Relaxed surfaces of Ba3GaN3 (P21/c)

Miller indices refer to the conventional cell with roughly a = 7.8 Å, b = 6.6 Å, c = 10.7 Å, beta = 95.2°. A slab's termination, or an adsorbate's site, needn't be the most stable one. Unless it was free, the lattice is the bulk crystal's, which may come from another functional.

A (100) slab (24 Ba, 8 Ga and 24 N atoms), relaxed in r2SCAN+rVV10:
56
Lattice="6.6571 0 0 0 10.5966 0 0 0 29.3463" pbc="T T F"
Ba 1.403 2.544 7.641
Ba 1.926 7.843 7.641
Ba 4.597 4.484 8
Ba 5.389 9.782 8
N 3.601 2.112 8.634
N 6.384 7.411 8.634
N 0.895 0.418 8.934
N 2.433 5.716 8.934
Ga 2.752 0.632 9.645
Ga 0.577 5.93 9.645
N 6.276 4.23 9.9
N 3.71 9.528 9.9
Ba 5.696 1.71 10.497
Ba 4.289 7.009 10.497
Ba 2.35 3.655 10.985
Ba 0.979 8.953 10.985
N 3.015 1.125 11.629
N 0.314 6.423 11.629
Ga 6.056 4.696 11.983
Ga 3.929 9.994 11.983
N 4.226 4.964 12.664
N 5.76 10.262 12.664
N 0.359 3.347 13.068
N 2.969 8.645 13.068
Ba 1.229 0.849 13.483
Ba 2.099 6.147 13.483
Ba 4.506 2.421 13.649
Ba 5.479 7.719 13.649
Ba 1.178 3.537 15.697
Ba 2.151 8.836 15.697
Ba 4.558 5.11 15.863
Ba 5.428 10.408 15.863
N 3.688 2.611 16.279
N 6.298 7.909 16.279
N 0.897 0.994 16.682
N 2.431 6.292 16.682
Ga 2.728 1.262 17.364
Ga 0.601 6.561 17.364
N 6.343 4.834 17.717
N 3.642 10.132 17.717
Ba 5.678 2.304 18.361
Ba 4.307 7.602 18.361
Ba 2.368 4.248 18.849
Ba 0.961 9.546 18.849
N 2.947 1.728 19.446
N 0.381 7.027 19.446
Ga 3.906 0.028 19.701
Ga 6.08 5.326 19.701
N 5.762 0.242 20.413
N 4.224 5.54 20.413
N 0.273 3.846 20.712
N 3.056 9.144 20.712
Ba 1.269 1.474 21.346
Ba 2.06 6.772 21.346
Ba 4.731 3.414 21.705
Ba 5.255 8.712 21.705
